Relaxed structures: I-42d AgInSe2(110) on F-43m GaSb(110)

1 cell of AgInSe2(110) on 2 of GaSb(110), with [1-1-1] along [1-1-2]; the film is strained by +3.7% and −0.3% in the plane and −2.2% along its normal. The learned potential PET-MAD placed the film on the substrate, for up to three pairs of terminations. DFT then relaxed up to 6 Å on each side of the interface, with the rest of the substrate held and the rest of the film rigid, and the same atoms of each slab alone.

The interface (11 Ag, 22 Ga, 11 In, 22 Sb and 22 Se atoms), relaxed in r2SCAN+rVV10:
88
Lattice="4.3202 6.1097 0 -4.3202 6.1097 0 0 0 60.48" pbc="T T F"
Sb -2.166 7.846 7.418
Sb 2.155 7.846 7.418
Ga -0.007 0.458 8.198
Ga -0.007 6.568 8.198
Ga -2.155 9.136 9.756
Ga 2.165 9.136 9.756
Sb 0.003 4.568 9.884
Sb 0.003 10.677 9.884
Ga 0.003 0.015 12.027
Ga 0.003 6.124 12.027
Sb -2.157 7.662 11.991
Sb 2.163 7.662 11.991
Ga -2.16 3.055 14.172
Ga 2.16 3.055 14.172
Sb 0 4.582 14.172
Sb 0 10.692 14.172
Ga 0 0 16.332
Ga 0 6.11 16.332
Sb -2.16 7.637 16.332
Sb 2.16 7.637 16.332
Ga -2.16 3.055 18.493
Ga 2.16 3.055 18.493
Sb 0 4.582 18.493
Sb 0 10.692 18.493
Ga 0 0 20.653
Ga 0 6.11 20.653
Sb -2.16 7.637 20.653
Sb 2.16 7.637 20.653
Ga -2.16 3.055 22.813
Ga 2.16 3.055 22.813
Sb 0 4.582 22.813
Sb 0 10.692 22.813
Ga -0.006 6.092 24.98
Sb -2.159 7.631 24.953
Sb 2.159 7.625 24.955
Ga 0.006 12.2 24.992
Ga -2.155 3.05 27.09
Sb 0.018 4.558 27.136
Ga -2.163 9.098 27.131
Sb -0.016 10.666 27.163
Ga -4.231 6.194 29.25
Sb 2.141 7.595 29.222
Ga -0.095 6.135 29.251
Sb -2.141 7.75 29.358
In -2.063 3.306 31.339
Ag 2.117 3.363 31.406
Se -0.014 4.917 31.375
Se 0.039 10.978 31.408
In 0.028 0.394 33.513
Ag 0.071 6.459 33.501
Se 2.221 8.003 33.548
Se -2.129 7.958 33.591
Se 0.005 11.028 35.593
Ag -2.119 3.446 35.698
In 2.199 3.396 35.67
Se 0.079 4.917 35.667
Ag 0.055 0.335 37.778
In 0.059 6.441 37.773
Se -2.08 7.942 37.752
Se 2.196 7.947 37.788
In -2.098 3.385 39.892
Ag 2.217 3.394 39.886
Se 0.038 4.892 39.875
Se 0.083 10.996 39.913
In 0.059 0.331 42.012
Ag 0.055 6.445 42.017
Se -2.124 7.947 42.028
Se 2.241 7.942 41.992
Ag -2.103 3.394 44.126
In 2.222 3.385 44.131
Se 0.038 11.002 44.115
Se 0.083 4.887 44.153
Se -2.08 7.942 46.231
Ag 0.055 0.335 46.257
In 0.059 6.441 46.252
Se 2.196 7.947 46.267
In -2.119 3.357 48.38
Ag 2.246 3.392 48.388
Se 0.035 4.863 48.356
Se 0.106 11.017 48.383
Se 2.218 7.832 50.418
In 0.159 0.404 50.467
Se -1.931 7.861 50.486
Ag 0.144 6.031 50.737
Ag -1.856 3.833 51.928
In 2.163 3.874 51.935
Se 0.1 11.073 52.537
Se 0.185 4.882 53.07

The strained slab of I-42d AgInSe2(110) alone (11 Ag, 11 In and 22 Se atoms), relaxed in r2SCAN+rVV10:
44
Lattice="4.3202 6.1097 0 -4.3202 6.1097 0 0 0 35.84" pbc="T T F"
Se -0.047 4.845 6.862
Se 0.034 11.031 7.402
In -2.027 3.821 7.98
Ag 1.993 3.808 8.002
Ag -0.001 5.989 9.181
Se 2.079 7.819 9.441
In -0.006 0.362 9.466
Se -2.081 7.813 9.517
Ag -2.107 3.358 11.525
In 2.256 3.333 11.556
Se 0.107 4.842 11.579
Se 0.034 10.992 11.554
Ag 0.063 0.308 13.685
In 0.067 6.414 13.681
Se -2.072 7.915 13.66
Se 2.204 7.92 13.696
In -2.09 3.357 15.8
Ag 2.225 3.367 15.794
Se 0.045 4.865 15.783
Se 0.09 10.969 15.822
In 0.067 0.304 17.92
Ag 0.063 6.418 17.925
Se -2.116 7.92 17.936
Se 2.248 7.915 17.9
Ag -2.095 3.367 20.034
In 2.23 3.357 20.039
Se 0.045 10.975 20.023
Se 0.09 4.86 20.061
Se -2.072 7.915 22.139
Ag 0.063 0.308 22.165
In 0.067 6.414 22.16
Se 2.204 7.92 22.175
In -2.111 3.33 24.288
Ag 2.253 3.365 24.295
Se 0.043 4.836 24.264
Se 0.114 10.99 24.291
Se 2.226 7.805 26.326
In 0.166 0.377 26.375
Se -1.924 7.834 26.394
Ag 0.152 6.004 26.645
Ag -1.848 3.806 27.836
In 2.17 3.847 27.843
Se 0.108 11.046 28.445
Se 0.192 4.855 28.978
